Relaxed structures from a DFT study of the aqueous cleavage of the B-O bond of B(OH)2-OSi(OH)3 (a cluster model of borosilicate glass) by HF with HCl; 3 further explicit waters, its parts already together

They can include metastable forms and fragments. Learned potentials proposed many of the starting structures.

The reactants' complex (1 B, 1 Cl, 1 F, 13 H, 9 O and 1 Si atoms, singlet), relaxed in B3LYP-D4 in a continuum of water:
26
pbc="F F F"
O -1.267 -1.703 -1.381
Si -0.625 -1.87 0.096
O -0.787 -3.458 0.43
O 0.945 -1.385 0.098
O -1.408 -1.033 1.259
B -1.838 0.189 1.678
O -2.397 0.361 2.911
O -1.724 1.291 0.855
F -0.252 0.188 -2.927
Cl 2.422 2.481 -0.656
O 1.708 0.502 1.73
O 1.982 -0.234 -1.974
O -0.497 2.024 -1.34
H -0.94 -0.997 -1.994
H -0.613 -3.77 1.331
H 1.244 -0.715 0.794
H 1.669 -0.781 -1.171
H -2.074 2.107 1.249
H -0.445 1.249 -2.049
H 1.986 1.189 1.082
H 2.509 0.297 2.239
H 0.451 2.247 -1.081
H 1.102 -0.06 -2.499
H 2.254 0.657 -1.592
H -2.445 -0.458 3.428
H -0.961 1.681 -0.512

The products' complex (1 B, 1 Cl, 1 F, 13 H, 9 O and 1 Si atoms, singlet), relaxed in B3LYP-D4 in a continuum of water:
26
pbc="F F F"
O -2.224 -0.744 -1.089
Si -1.8 -1.142 0.432
O -3.122 -1.733 1.189
O -0.588 -2.221 0.512
O -1.316 0.166 1.312
B -0.262 2.571 -0.55
O -0.032 3.286 0.576
O 0.692 1.819 -1.163
F -1.502 2.651 -1.076
Cl -0.061 -0.255 -3.254
O 1.164 0.343 2.401
O 1.569 -1.804 -1.107
O 2.362 0.295 0.185
H -1.536 -0.586 -1.782
H -3.636 -2.429 0.752
H 0.21 -2.127 -0.063
H 0.867 3.191 0.927
H 1.919 0.266 1.134
H 0.39 1.24 -1.916
H 1.32 -0.427 2.97
H -1.92 0.914 1.434
H 0.222 0.274 2.106
H 2.156 -2.516 -1.408
H 1.151 -1.414 -1.916
H 2.157 -0.587 -0.279
H 1.821 0.969 -0.329

An intermediate (1 B, 1 Cl, 1 F, 13 H, 9 O and 1 Si atoms, singlet), relaxed in B3LYP-D4 in a continuum of water:
26
pbc="F F F"
O 1.564 -1.309 -1.679
Si 1.57 -0.607 -0.185
O 3.078 -0.489 0.429
O 0.819 -1.558 0.921
O 0.887 0.828 -0.364
B -0.226 1.628 -0.748
O -0.811 2.268 0.414
O -1.331 0.765 -1.43
F 0.122 2.562 -1.744
Cl -2.251 -1.566 0.333
O -1.581 0.708 2.254
O -0.339 -0.418 -3.471
O 0.514 -0.234 3.34
H -0.897 -1.131 -3.819
H 3.737 0.041 -0.044
H -0.144 -1.715 0.769
H -1.257 1.397 1.542
H -1.702 0.038 -0.851
H -1.01 0.311 -2.296
H 1.93 -2.202 -1.776
H -1.914 -0.07 1.717
H -1.509 2.899 0.181
H -0.746 0.359 2.762
H 0.388 -0.865 -2.978
H 0.758 -0.848 2.609
H 0.35 -0.794 4.116

An intermediate (1 B, 1 Cl, 1 F, 13 H, 9 O and 1 Si atoms, singlet), relaxed in B3LYP-D4 in a continuum of water:
26
pbc="F F F"
O -2.653 1.563 -0.444
Si -1.198 0.887 -0.736
O 0.029 1.985 -0.829
O -1.295 0.155 -2.2
O -0.723 -0.157 0.412
B -0.817 -0.038 1.899
O 0.551 0.209 2.388
O -1.343 -1.217 2.514
F -1.643 1.119 2.183
Cl 3.753 -0.546 -0.228
O 1.984 1.572 0.927
O 0.469 -1.963 -2.753
O 1.101 -1.905 -0.304
H -2.841 1.769 0.487
H -0.008 2.72 -1.461
H -2.156 -0.187 -2.49
H 1.379 1.005 1.628
H -2.25 -1.393 2.226
H 0.412 -1.244 0.039
H 1.349 1.839 0.2
H 2.632 0.91 0.517
H 2.011 -1.454 -0.255
H -0.039 -2.745 -3.024
H -0.179 -1.224 -2.721
H 0.593 0.366 3.343
H 0.88 -2.024 -1.316

An intermediate (1 B, 1 Cl, 1 F, 13 H, 9 O and 1 Si atoms, singlet), relaxed in B3LYP-D4 in a continuum of water:
26
pbc="F F F"
O 0.95 -1.899 0.019
Si 0.069 -1.364 -1.232
O 0.906 -0.669 -2.426
O -0.765 -2.58 -1.9
O -1.019 -0.194 -0.649
B -2.132 -0.444 0.511
O -2.657 -1.741 0.318
O -1.483 -0.296 1.791
F -3.017 0.62 0.298
Cl 2.789 1.616 -1.597
O 2.43 0.136 1.116
O 0.336 1.455 1.867
O -0.076 2.24 -0.612
H 1.521 -1.251 0.501
H 1.572 0.037 -2.221
H -1.446 -3.012 -1.36
H 0.158 1.952 1.012
H -1.154 -1.139 2.14
H -0.728 0.777 -0.714
H 2.735 0.624 0.31
H 1.204 0.953 1.686
H -0.551 3.004 -0.978
H 3.211 0.005 1.677
H -0.413 0.73 1.899
H -3.265 -1.785 -0.434
H 0.826 2.227 -1.024

A reactant or product on its own (1 Cl, 1 F, 8 H and 3 O atoms, singlet), relaxed in B3LYP-D4 in a continuum of water:
13
pbc="F F F"
Cl -2.35 -1.188 -0.494
F 1.996 -0.57 0.159
O 0.976 1.758 0.052
O 0.42 -2.323 -0.042
O -1.439 1.573 0.391
H 1.138 2.137 -0.83
H -1.657 1.659 1.334
H 1.277 -1.37 0.052
H 1.391 0.836 0.07
H -0.501 -1.958 -0.208
H 0.627 -2.885 -0.807
H -0.118 1.668 0.207
H -1.758 0.664 0.116
